Relaxed structures: C2/m In2Si2O7(110) on R3m GeTe(11-20)

4 cells of In2Si2O7(110) on 4 of GeTe(11-20), with [1-14] along [4-40-1]; the film is strained by +4.9% and −2.5% in the plane and −0.8% along its normal. The learned potential PET-MAD placed the film on the substrate, for up to three pairs of terminations. DFT then relaxed up to 6 Å on each side of the interface, with the rest of the substrate held and the rest of the film rigid, and the same atoms of each slab alone.

The interface (44 Ge, 32 In, 112 O, 32 Si and 44 Te atoms), relaxed in r2SCAN+rVV10:
264
Lattice="-8.358 6.0019 0 -8.92 -6.0019 0 0 0 57.6" pbc="T T F"
Te -9.135 -3.241 7.3
Te -13.173 2.761 7.3
Te -8.854 2.761 7.3
Te -4.534 2.761 7.3
Ge -13.258 0.068 7.569
Ge -8.939 0.068 7.569
Ge -4.619 0.068 7.569
Ge -0.3 0.068 7.569
Ge -11.16 -3.065 9.18
Ge -6.84 -3.065 9.18
Ge -10.879 2.937 9.18
Ge -6.559 2.937 9.18
Te -15.475 -0.219 9.373
Te -11.156 -0.219 9.373
Te -6.836 -0.219 9.373
Te -2.517 -0.219 9.373
Ge -9.007 -5.924 11.645
Te -9.098 -3.207 11.566
Te -4.778 -3.207 11.566
Ge -13.045 0.078 11.645
Ge -8.726 0.078 11.645
Ge -4.406 0.078 11.645
Te -8.817 2.794 11.566
Te -4.497 2.795 11.566
Ge -10.958 -3.014 13.63
Ge -6.638 -3.014 13.63
Te -15.426 -0.207 13.63
Te -11.106 -0.207 13.63
Te -6.787 -0.207 13.63
Te -2.467 -0.207 13.63
Ge -10.677 2.988 13.63
Ge -6.358 2.988 13.63
Te -9.087 -3.208 15.718
Te -4.768 -3.208 15.718
Ge -12.977 -0.013 15.718
Ge -8.658 -0.013 15.718
Ge -4.338 -0.013 15.718
Ge -0.019 -0.013 15.718
Te -8.806 2.794 15.718
Te -4.487 2.794 15.718
Ge -10.958 -3.014 17.807
Ge -6.638 -3.014 17.807
Te -15.426 -0.207 17.807
Te -11.106 -0.207 17.807
Te -6.787 -0.207 17.807
Te -2.467 -0.207 17.807
Ge -10.677 2.988 17.807
Ge -6.358 2.988 17.807
Te -9.087 -3.208 19.895
Te -4.768 -3.208 19.895
Ge -12.977 -0.013 19.895
Ge -8.658 -0.013 19.895
Ge -4.338 -0.013 19.895
Ge -0.019 -0.013 19.895
Te -8.806 2.794 19.895
Te -4.487 2.794 19.895
Ge -10.958 -3.014 21.983
Ge -6.638 -3.014 21.983
Te -15.426 -0.207 21.983
Te -11.106 -0.207 21.983
Te -6.787 -0.207 21.983
Te -2.467 -0.207 21.983
Ge -10.677 2.988 21.983
Ge -6.358 2.988 21.983
Te -4.485 2.807 23.944
Ge -8.985 -5.92 24.023
Te -9.029 -3.182 23.96
Ge -4.496 0.076 23.962
Te -4.749 -3.194 24.078
Ge -12.977 0.081 24.091
Te -8.864 2.826 24.074
Ge -8.787 0.112 24.234
Ge -11.091 -2.819 26.178
Te -15.582 -0.086 26.186
Te -11.03 -0.062 26.152
Ge -6.613 3.111 26.166
Ge -6.64 -2.967 26.329
Te -6.621 -0.138 26.339
Te -2.566 -0.105 26.349
Ge -10.882 3.028 26.509
Te -4.42 3.162 27.839
Te -9.208 -3.089 28.118
Ge -0.319 0.163 28.082
Ge -4.54 0.507 28.174
Te -8.673 2.791 28.174
Te -4.828 -3.006 28.336
Ge -8.911 0.062 28.345
Ge -12.955 0.37 29.047
O -9.325 0.012 30.334
O -14.125 0.233 30.446
O -3.121 -1.511 30.515
O -8.034 -4.571 30.587
O -5.359 2.896 30.573
O -11.67 -3.644 30.692
O -6.869 -0.729 30.729
O -8.896 4.161 30.898
In -11.211 0.93 31.023
In -9.701 -3.575 31.114
In -4.88 -0.691 31.07
In -6.975 3.853 31.26
Si -8.258 -0.496 31.485
Si -15.152 0.945 31.473
Si -4.103 2.538 31.543
Si -10.336 4.133 31.595
O -8.905 -1.856 32.175
O -4.476 1.093 32.263
O -10.659 2.639 32.258
O -6.177 -3.858 32.399
O -15.551 -0.357 32.395
O -12.855 -2.258 32.629
O -8.242 0.694 32.596
O -2.052 -0.737 32.765
O -4.973 -1.548 33.034
O -11.405 0.011 33.006
O -9.573 -4.453 33.098
O -6.94 2.972 33.163
Si -5.687 -2.888 33.638
Si -12.118 -1.291 33.72
Si -1.273 0.215 33.827
Si -7.641 1.641 33.786
In -8.983 -2.607 34.218
In -4.484 0.336 34.234
In -10.912 1.879 34.231
In -15.368 -1.111 34.316
O -11.046 -2.227 34.536
O -12.996 2.224 34.532
O -6.952 -2.441 34.581
O -6.565 0.712 34.591
O -8.545 5.273 34.605
O -13.34 -0.841 34.712
O -8.892 2.061 34.75
O -2.502 0.626 34.827
O -9.304 -4.096 35.77
O -4.844 -1.095 35.77
O -8.9 -0.902 35.772
O -11.253 0.405 35.77
O -15.309 0.598 35.772
O -4.44 2.099 35.772
O -6.793 3.406 35.77
O -10.849 3.599 35.772
In -11.338 -3.678 36.201
In -6.878 -0.677 36.201
In -13.287 0.823 36.201
In -8.827 3.824 36.201
Si -8.239 -4.95 36.667
Si -3.779 -1.949 36.667
Si -10.188 -0.448 36.667
Si -5.728 2.553 36.667
O -10.813 -1.787 37.384
O -6.353 1.214 37.384
O -12.762 2.714 37.384
O -8.302 5.715 37.384
O -7.778 -3.866 37.781
O -3.318 -0.865 37.781
O -9.727 0.636 37.781
O -5.267 3.637 37.781
O -6.69 -1.438 38.177
O -13.099 0.062 38.177
O -2.23 1.563 38.177
O -8.639 3.063 38.177
Si -7.316 -2.778 38.892
Si -13.726 -1.277 38.892
Si -2.857 0.223 38.892
Si -9.265 1.724 38.892
In -10.625 -2.543 39.361
In -6.165 0.458 39.361
In -12.574 1.958 39.361
In -8.114 4.959 39.361
O -6.251 -3.628 39.793
O -8.603 -2.321 39.787
O -12.66 -2.128 39.793
O -15.012 -0.82 39.787
O -1.791 -0.627 39.793
O -4.143 0.68 39.787
O -8.2 0.873 39.793
O -10.552 2.181 39.787
O -8.58 -5.34 40.911
O -10.932 -4.032 40.909
O -4.12 -2.339 40.911
O -6.472 -1.031 40.909
O -10.529 -0.838 40.911
O -12.882 0.469 40.909
O -6.069 2.163 40.911
O -8.421 3.47 40.909
In -8.507 -0.614 41.34
In -14.916 0.887 41.34
In -4.047 2.387 41.34
In -10.456 3.888 41.34
Si -9.868 -4.886 41.806
Si -5.408 -1.885 41.806
Si -11.817 -0.385 41.806
Si -7.357 2.616 41.806
O -6.033 -3.224 42.523
O -12.442 -1.724 42.523
O -1.573 -0.223 42.523
O -7.982 1.277 42.523
O -9.407 -3.802 42.92
O -4.947 -0.801 42.92
O -11.356 0.699 42.92
O -6.896 3.7 42.92
O -8.319 -1.374 43.316
O -14.728 0.126 43.316
O -3.859 1.626 43.316
O -10.268 3.127 43.316
Si -8.945 -2.714 44.032
Si -15.354 -1.214 44.032
Si -4.485 0.287 44.032
Si -10.894 1.787 44.032
In -12.254 -2.48 44.501
In -7.794 0.521 44.501
In -14.203 2.022 44.501
In -9.743 5.023 44.501
O -7.88 -3.565 44.932
O -10.232 -2.257 44.926
O -14.289 -2.064 44.932
O -3.42 -0.564 44.932
O -5.772 0.744 44.926
O -9.829 0.937 44.932
O -12.181 2.244 44.926
O -7.721 5.245 44.926
O -5.762 -2.252 45.958
O -12.171 -0.751 45.958
O -1.302 0.749 45.958
O -7.711 2.25 45.958
O -8.087 -0.885 46.142
O -14.496 0.616 46.142
O -3.627 2.116 46.142
O -10.036 3.617 46.142
In -8.215 -5.056 46.466
In -3.755 -2.055 46.466
In -10.164 -0.555 46.466
In -5.704 2.446 46.466
Si -6.994 -1.806 46.934
Si -13.403 -0.306 46.934
Si -2.534 1.194 46.934
Si -8.943 2.695 46.934
O -7.69 -3.139 47.58
O -14.099 -1.638 47.58
O -3.23 -0.138 47.58
O -9.639 1.363 47.58
O -10.789 -3.867 48.081
O -6.329 -0.866 48.081
O -12.738 0.635 48.081
O -8.278 3.636 48.081
O -10.221 -1.26 48.515
O -16.63 0.24 48.515
O -5.761 1.741 48.515
O -12.17 3.241 48.515
Si -10.655 -2.712 49.24
Si -6.195 0.289 49.24
Si -12.604 1.789 49.24
Si -8.144 4.79 49.24
In -7.655 -3.941 49.509
In -3.195 -0.941 49.509
In -9.604 0.56 49.509
In -5.144 3.561 49.509
O -12.092 -2.548 49.983
O -7.632 0.453 49.983
O -14.041 1.954 49.983
O -9.581 4.955 49.983
O -9.404 -3.142 50.192
O -4.944 -0.141 50.192
O -11.353 1.359 50.192
O -6.893 4.36 50.192

The strained slab of C2/m In2Si2O7(110) alone (32 In, 112 O and 32 Si atoms), relaxed in r2SCAN+rVV10:
176
Lattice="-8.358 6.0019 0 -8.92 -6.0019 0 0 0 33.6" pbc="T T F"
O -7.764 -4.547 6.966
O -3.304 -1.546 6.966
O -9.713 -0.046 6.966
O -5.253 2.955 6.966
O -11.483 -3.627 7.187
O -7.023 -0.626 7.187
O -13.432 0.875 7.187
O -8.972 3.876 7.187
In -9.508 -3.742 7.639
In -5.048 -0.741 7.639
In -11.457 0.759 7.639
In -6.997 3.76 7.639
Si -8.465 -0.471 7.923
Si -14.873 1.029 7.923
Si -4.005 2.53 7.923
Si -10.413 4.03 7.923
O -8.893 -1.926 8.644
O -15.302 -0.426 8.644
O -4.433 1.075 8.644
O -10.842 2.575 8.644
O -6.394 -3.824 9.088
O -12.803 -2.324 9.088
O -1.934 -0.823 9.088
O -8.343 0.677 9.088
O -9.483 -4.547 9.566
O -5.023 -1.546 9.566
O -11.432 -0.046 9.566
O -6.972 2.955 9.566
Si -5.718 -2.877 10.221
Si -12.127 -1.376 10.221
Si -1.258 0.124 10.221
Si -7.667 1.625 10.221
In -8.952 -2.63 10.687
In -15.361 -1.13 10.687
In -4.492 0.371 10.687
In -10.901 1.871 10.686
O -11.029 -2.289 11.016
O -6.569 0.712 11.016
O -12.978 2.212 11.016
O -8.518 5.213 11.016
O -6.946 -2.429 11.201
O -13.355 -0.928 11.201
O -2.486 0.572 11.201
O -8.895 2.073 11.201
O -9.29 -4.115 12.219
O -4.83 -1.114 12.219
O -8.886 -0.921 12.221
O -11.239 0.386 12.219
O -15.295 0.58 12.221
O -4.426 2.08 12.221
O -6.779 3.387 12.219
O -10.835 3.58 12.221
In -11.325 -3.697 12.651
In -6.865 -0.696 12.651
In -13.274 0.804 12.651
In -8.814 3.805 12.651
Si -8.225 -4.969 13.116
Si -3.765 -1.968 13.116
Si -10.174 -0.467 13.116
Si -5.714 2.534 13.116
O -10.8 -1.806 13.834
O -6.34 1.195 13.834
O -12.749 2.695 13.834
O -8.289 5.696 13.834
O -7.765 -3.885 14.231
O -3.305 -0.884 14.231
O -9.714 0.617 14.231
O -5.254 3.618 14.231
O -6.677 -1.457 14.627
O -13.086 0.043 14.627
O -2.217 1.544 14.627
O -8.626 3.044 14.627
Si -7.303 -2.797 15.342
Si -13.712 -1.296 15.342
Si -2.843 0.204 15.342
Si -9.252 1.705 15.342
In -10.612 -2.562 15.811
In -6.152 0.439 15.811
In -12.561 1.939 15.811
In -8.101 4.94 15.811
O -6.238 -3.647 16.242
O -8.589 -2.34 16.237
O -12.647 -2.147 16.242
O -14.998 -0.839 16.237
O -1.778 -0.646 16.242
O -4.13 0.661 16.237
O -8.187 0.854 16.242
O -10.539 2.162 16.237
O -8.566 -5.359 17.361
O -10.919 -4.051 17.358
O -4.106 -2.358 17.361
O -6.459 -1.05 17.358
O -10.515 -0.857 17.361
O -12.868 0.45 17.358
O -6.055 2.144 17.361
O -8.408 3.451 17.358
In -8.494 -0.633 17.79
In -14.903 0.868 17.79
In -4.034 2.368 17.79
In -10.443 3.869 17.79
Si -9.854 -4.905 18.255
Si -5.394 -1.904 18.255
Si -11.803 -0.404 18.255
Si -7.343 2.597 18.255
O -6.02 -3.243 18.973
O -12.429 -1.743 18.973
O -1.56 -0.242 18.973
O -7.969 1.258 18.973
O -9.394 -3.821 19.37
O -4.934 -0.82 19.37
O -11.343 0.68 19.37
O -6.883 3.681 19.37
O -8.306 -1.394 19.766
O -14.715 0.107 19.766
O -3.846 1.607 19.766
O -10.255 3.108 19.766
Si -8.932 -2.733 20.481
Si -15.341 -1.233 20.481
Si -4.472 0.268 20.481
Si -10.881 1.768 20.481
In -12.24 -2.499 20.95
In -7.78 0.502 20.95
In -14.189 2.003 20.95
In -9.729 5.004 20.95
O -7.867 -3.584 21.381
O -10.218 -2.276 21.376
O -14.276 -2.083 21.381
O -3.407 -0.583 21.381
O -5.758 0.725 21.376
O -9.816 0.918 21.381
O -12.167 2.225 21.376
O -7.707 5.226 21.376
O -5.749 -2.271 22.408
O -12.158 -0.77 22.408
O -1.289 0.73 22.408
O -7.698 2.231 22.408
O -8.073 -0.904 22.591
O -14.482 0.597 22.591
O -3.613 2.097 22.591
O -10.022 3.598 22.591
In -8.202 -5.075 22.916
In -3.742 -2.074 22.916
In -10.151 -0.574 22.916
In -5.691 2.427 22.916
Si -6.981 -1.825 23.383
Si -13.39 -0.325 23.383
Si -2.521 1.175 23.383
Si -8.93 2.676 23.383
O -7.677 -3.158 24.029
O -14.086 -1.657 24.029
O -3.217 -0.157 24.029
O -9.626 1.344 24.029
O -10.776 -3.886 24.53
O -6.316 -0.885 24.53
O -12.725 0.616 24.53
O -8.265 3.617 24.53
O -10.207 -1.279 24.965
O -16.616 0.221 24.965
O -5.747 1.722 24.965
O -12.156 3.222 24.965
Si -10.641 -2.731 25.69
Si -6.181 0.27 25.69
Si -12.59 1.77 25.69
Si -8.13 4.771 25.69
In -7.642 -3.96 25.958
In -3.182 -0.96 25.958
In -9.591 0.541 25.958
In -5.131 3.542 25.958
O -12.079 -2.567 26.432
O -7.619 0.434 26.432
O -14.028 1.934 26.432
O -9.568 4.936 26.432
O -9.39 -3.161 26.641
O -4.93 -0.16 26.641
O -11.339 1.34 26.641
O -6.879 4.341 26.641
